Relaxed surfaces of Na3ZrNbSi3O12 (Cc)

Miller indices refer to the conventional cell with roughly a = 15.9 Å, b = 9.2 Å, c = 9.1 Å, beta = 124.9°. A slab's termination, or an adsorbate's site, needn't be the most stable one. Unless it was free, the lattice is the bulk crystal's, which may come from another functional.

A (100) slab (12 Na, 4 Nb, 48 O, 12 Si and 4 Zr atoms), relaxed in r2SCAN+rVV10 with the first 28 atoms held:
80
Lattice="8.946 0 0 0 9.0506 0 0 0 27.6807" pbc="T T F"
O 6.631 1.318 11.755
O 2.158 7.733 11.755
Nb 8.411 2.222 11.96
Nb 3.938 6.828 11.96
O 1.086 3.244 12.427
O 5.559 5.807 12.427
Si 2.709 3.598 12.476
Si 7.182 5.453 12.476
O 7.241 3.812 12.571
O 2.768 5.238 12.571
O 3.532 3.009 13.724
O 8.005 6.042 13.724
Na 5.788 2.084 13.782
Na 1.315 6.966 13.782
O 8.207 1.717 13.899
O 3.734 7.333 13.899
Na 8.713 3.954 14.685
Na 4.24 5.096 14.685
O 4.463 0.612 15.057
O 8.936 8.438 15.057
Si 8.929 0.986 15.167
Si 4.456 8.065 15.167
O 1.5 1.495 15.265
O 5.973 7.556 15.265
Zr 3.285 2.255 15.662
Zr 7.758 6.795 15.662
O 5.197 3.17 15.981
O 0.724 5.88 15.981
O 8.291 2.591 7.639
O 3.818 6.46 7.639
Na 6.331 3.12 8.377
Na 1.858 5.931 8.377
Na 8.623 0.657 8.561
O 4.341 3.959 8.571
O 8.814 5.092 8.571
Na 4.15 8.394 8.561
Si 0.086 3.479 8.709
Si 4.559 5.571 8.709
O 1.684 3.244 8.782
O 6.157 5.806 8.782
Zr 3.355 2.406 9.441
Zr 7.828 6.644 9.441
O 5.15 1.288 9.478
O 0.677 7.763 9.478
O 2.481 0.518 9.709
O 6.954 8.532 9.709
O 8.409 2.967 10.197
O 3.936 6.084 10.197
Si 5.938 0.387 10.601
Si 1.465 8.663 10.601
O 3.501 3.018 11.223
O 7.974 6.033 11.223
O 0.428 0.64 11.383
O 4.901 8.411 11.383
O 2.564 4.072 16.273
O 7.037 4.978 16.273
O 8.081 1.541 16.481
O 3.608 7.51 16.481
Na 5.756 0.938 17.017
Na 1.283 8.112 17.017
Si 5.935 4.138 17.072
Si 1.462 4.913 17.072
O 3.42 1.321 17.547
O 7.893 7.729 17.547
O 0.416 3.816 17.792
O 4.889 5.234 17.792
Nb 8.408 2.178 18.187
O 6.651 3.211 18.248
O 2.178 5.839 18.248
Nb 3.935 6.873 18.187
O 1.034 1.224 18.678
O 5.507 7.827 18.678
O 7.22 0.787 18.989
Si 2.706 0.92 18.954
Si 7.179 8.131 18.954
O 2.747 8.264 18.989
Na 5.38 2.072 19.966
Na 0.907 6.979 19.966
O 3.295 1.58 20.231
O 7.768 7.47 20.231

A (111) slab (18 Na, 6 Nb, 72 O, 18 Si and 6 Zr atoms), relaxed in r2SCAN+rVV10 with the first 42 atoms held:
120
Lattice="9.051 0 0 0.05 12.7257 0 0 0 28.3611" pbc="T T F"
O 6.534 6.904 11.865
O 0.664 0.8 11.998
O 1.874 7.159 12.028
Nb 1.232 5.209 12.258
O 1.928 9.76 12.275
Nb 1.297 11.629 12.298
O 0.532 3.443 12.432
Na 8.681 7.982 12.475
O 4.185 8.199 12.705
O 7.417 1.829 12.767
Si 9.019 1.955 12.912
Si 2.597 8.365 12.881
O 8.545 11.285 13.069
O 2.884 4.789 13.251
O 4.906 2.895 13.446
O 6.792 9.239 13.421
O 0.191 5.946 13.786
O 2.113 12.013 13.979
Na 5.614 0.648 14.08
Si 7.665 10.377 14.134
Si 3.907 3.896 14.208
Na 6.984 3.873 14.16
Na 5.817 7.264 14.257
O 2.242 8.235 14.438
O 0.308 1.766 14.463
O 4.824 5.017 14.986
O 6.773 11.408 15.031
O 8.748 9.668 15.08
O 3.047 3.051 15.264
Si 8.917 5.825 15.403
O 7.293 5.819 15.573
Si 2.648 12.084 15.551
O 4.269 12.242 15.557
Na 2.897 6.289 15.747
O 0.44 4.394 15.844
Na 8.701 12.635 15.842
Zr 1.233 2.595 16.083
Zr 1.251 8.948 16.075
O 0.591 6.954 16.279
O 2.181 10.75 16.3
O 1.958 0.598 16.363
O 5.189 7.219 16.496
O 6.114 0.613 7.4
O 5.514 7.001 7.43
O 5.39 9.891 7.413
O 6.217 3.489 7.474
O 8.453 1.89 7.997
Si 6.924 2.039 8.13
Nb 5.633 5.222 8.105
O 3.246 8.378 8.107
Nb 5.968 11.551 8.107
Si 4.807 8.403 8.15
Na 4.114 1.476 8.314
O 3.9 4.915 8.578
O 0.421 9.223 8.86
O 7.451 11.139 9.018
O 2.58 2.636 9.181
Na 1.5 7.253 9.256
Na 2.41 10.17 9.262
O 4.648 12.049 9.328
Na 0.806 1.425 9.647
O 6.275 2.006 9.624
O 6.612 5.501 9.604
O 5.376 8.478 9.658
Si 3.145 3.951 9.8
Si 8.627 10.105 9.824
O 2.141 5.004 10.502
O 0.403 11.336 10.502
O 4.387 3.819 10.818
O 7.741 9.366 10.923
O 8.823 5.884 11.034
Si 4.424 12.098 11.034
O 2.84 12.065 11.113
Si 7.247 5.657 11.163
O 5.221 10.815 11.521
Na 7.418 12.421 11.455
Zr 5.789 2.599 11.581
Zr 5.856 8.91 11.596
O 5.08 0.645 11.679
Na 4.215 6.028 11.727
O 6.871 4.305 11.904
O 4.992 9.857 16.435
O 6.296 0.854 16.547
O 6.459 3.469 16.515
Nb 5.739 5.295 16.808
Nb 5.792 11.569 16.764
Na 4.074 1.693 16.902
O 8.624 1.916 17.185
Si 7.047 2.122 17.244
Si 4.518 8.519 17.192
O 2.939 8.25 17.272
O 4.031 4.768 17.526
O 7.445 10.941 17.469
O 2.204 2.866 17.91
O 0.427 9.257 17.984
O 5.137 11.961 18.511
Si 2.893 4.152 18.612
O 6.366 5.59 18.57
Si 8.537 10.422 18.597
Na 0.135 6.747 18.686
O 5.036 8.685 18.723
Na 2.323 10.706 18.688
O 6.532 2.279 18.782
Na 1.478 0.8 18.926
O 1.975 5.331 19.102
O 0.241 11.705 19.15
Na 3.241 7.072 19.417
O 3.86 3.406 19.762
O 7.668 9.771 19.823
O 3.115 12.277 20.098
Si 6.343 5.939 20.239
Si 4.669 12.073 20.154
Zr 5.531 2.692 20.351
O 7.492 7.08 20.368
Zr 6.058 8.785 20.352
Na 7.53 12.028 20.631
O 5.077 6.872 20.695
O 5.464 0.659 20.794
O 5.281 10.682 20.838
O 6.39 4.451 20.926

A (111) slab (30 Na, 10 Nb, 120 O, 30 Si and 10 Zr atoms), relaxed in r2SCAN+rVV10 with the first 42 atoms held:
200
Lattice="9.051 0 0 0.05 12.7257 0 0 0 37.3572" pbc="T T F"
O 1.958 0.598 16.363
O 6.349 0.853 16.526
O 5.189 7.219 16.496
O 6.403 3.453 16.773
Nb 5.772 5.322 16.796
Nb 5.757 11.628 16.756
O 5.057 9.862 16.93
Na 4.105 1.675 16.973
O 8.66 1.893 17.203
O 2.891 8.248 17.265
Si 7.072 2.058 17.379
Si 4.493 8.374 17.41
O 3.97 4.978 17.567
O 7.409 11.208 17.749
O 2.216 2.932 17.919
O 0.38 9.314 17.944
O 4.716 12.365 18.284
O 6.588 5.706 18.477
Si 3.089 4.07 18.632
Na 1.088 7.067 18.578
Na 2.458 10.292 18.658
Si 8.432 10.315 18.706
Na 1.242 0.958 18.755
O 6.717 1.929 18.936
O 4.833 8.185 18.961
O 2.197 5.102 19.529
O 0.298 11.436 19.484
O 4.172 3.361 19.578
O 7.572 9.47 19.762
Si 4.391 12.244 19.901
Si 7.123 5.778 20.049
O 8.745 5.935 20.055
O 2.767 12.238 20.071
Na 7.422 12.708 20.245
Na 4.125 6.329 20.34
O 4.965 10.813 20.342
Zr 5.726 2.641 20.573
Zr 5.758 9.014 20.581
O 5.066 0.647 20.777
O 6.656 4.444 20.798
O 6.483 7.017 20.861
O 0.613 0.912 20.994
O 5.48 9.998 7.245
O 6.116 0.646 7.429
O 5.655 7.108 7.439
O 6.196 3.588 7.454
O 8.412 2.017 7.991
O 3.364 8.465 7.986
Si 4.922 8.539 8.048
Si 6.878 2.121 8.105
Nb 5.682 5.322 8.119
Nb 6.023 11.577 8.112
Na 4.093 1.431 8.583
O 3.93 5.123 8.587
O 0.541 9.299 8.791
Na 1.622 7.328 8.918
O 7.522 11.141 9.008
O 2.603 2.828 9.108
Na 2.527 10.246 9.195
O 4.661 11.983 9.342
O 5.479 8.796 9.542
O 6.204 2.09 9.582
O 6.654 5.534 9.638
Na 0.705 1.953 9.714
Si 3.166 4.122 9.772
Si 8.715 10.105 9.795
O 2.112 5.138 10.468
O 0.451 11.326 10.539
O 4.393 3.959 10.806
O 7.876 9.277 10.874
Si 4.509 12.071 11.061
Si 7.189 5.722 11.239
O 8.764 6.015 11.158
O 2.981 11.668 11.252
Na 7.523 12.445 11.337
Zr 5.768 2.665 11.543
Zr 5.947 9.011 11.519
O 4.831 0.801 11.58
O 5.623 11.048 11.57
Na 4.165 6.114 11.811
O 6.344 6.939 11.863
O 0.806 0.815 11.994
O 6.857 4.361 11.99
O 1.983 7.111 12.216
O 0.545 3.442 12.26
Nb 1.22 5.262 12.254
Nb 1.306 11.609 12.333
O 7.472 1.764 12.426
O 4.125 8.537 12.367
O 1.638 9.678 12.48
Na 8.823 8.058 12.566
Si 9.05 1.977 12.815
Si 2.615 8.444 12.937
O 8.535 11.366 13.105
O 2.855 4.699 13.227
O 4.952 2.881 13.439
O 6.839 9.231 13.404
O 0.172 5.9 13.801
Na 5.574 0.615 14.032
O 2.13 12.032 14.002
Si 7.696 10.384 14.132
Si 3.907 3.859 14.205
Na 7.06 3.745 14.311
Na 5.903 7.362 14.343
O 0.145 1.917 14.411
O 2.535 8.274 14.527
O 4.801 5.01 14.96
O 8.811 9.642 15.016
O 6.783 11.383 15.034
O 3.053 2.98 15.235
Si 8.924 5.818 15.422
O 4.282 12.254 15.537
O 7.301 5.809 15.576
Si 2.665 12.09 15.563
Na 2.905 6.276 15.811
O 0.481 4.416 15.901
Na 8.699 12.614 15.899
Zr 1.228 2.59 16.1
Zr 1.293 8.961 16.094
O 0.608 6.984 16.228
O 2.196 10.765 16.319
O 1.818 7.267 21.064
Nb 1.173 5.309 21.279
O 1.9 9.865 21.305
Nb 1.261 11.729 21.327
O 0.46 3.547 21.432
Na 8.629 8.088 21.526
O 7.357 1.932 21.727
O 4.138 8.31 21.694
Si 8.958 2.053 21.924
Si 2.552 8.463 21.931
O 8.547 11.338 22.028
O 2.818 4.856 22.182
O 4.836 3.01 22.434
O 6.772 9.349 22.403
O 0.131 6.035 22.786
O 2.103 12.145 22.966
Na 5.621 0.763 23.095
Na 6.951 4 23.104
Si 7.656 10.481 23.134
Si 3.805 3.989 23.193
Na 5.691 7.411 23.281
O 0.189 1.903 23.489
O 2.224 8.334 23.495
O 6.775 11.587 23.925
O 4.67 5.147 23.967
O 8.732 9.759 24.087
O 2.912 3.156 24.228
Si 8.843 5.931 24.4
O 7.225 5.947 24.546
Si 2.587 12.214 24.554
O 4.19 12.452 24.632
O 0.419 4.537 24.889
Zr 1.116 2.676 25.137
Zr 1.214 9.026 25.146
Na 2.656 6.167 25.246
O 0.462 7.082 25.293
O 4.929 9.917 25.276
O 2.09 10.876 25.283
O 1.846 0.702 25.36
O 6.436 3.528 25.352
Na 8.739 12.561 25.366
O 6.322 0.883 25.544
O 5.061 7.227 25.506
Nb 5.682 5.341 25.725
Nb 5.743 11.633 25.676
Na 4.037 1.841 25.833
Si 4.5 8.613 26.135
Si 6.958 2.227 26.196
O 8.539 2.071 26.324
O 2.919 8.408 26.363
O 7.336 10.889 26.436
O 4.077 4.681 26.572
O 2.161 2.913 26.944
O 0.391 9.332 27.048
O 5.084 12.01 27.436
O 6.385 5.689 27.475
O 6.225 2.454 27.641
Si 2.852 4.207 27.622
Na 9.043 6.786 27.629
O 5.17 8.848 27.597
Si 8.461 10.497 27.589
Na 2.268 10.829 27.637
O 1.953 5.476 27.89
Na 1.464 0.922 27.964
O 0.133 11.868 27.964
Na 3.102 7.24 28.443
O 3.67 3.532 28.911
O 7.68 9.924 28.904
O 3.074 12.376 29.049
Si 6.284 6.038 29.128
Si 4.63 12.156 29.075
Zr 5.4 2.8 29.313
O 7.437 7.172 29.334
Zr 6.036 8.889 29.297
O 5.01 6.981 29.557
Na 7.486 12.163 29.585
O 5.431 0.745 29.711
O 6.304 4.55 29.828
O 5.213 10.763 29.778
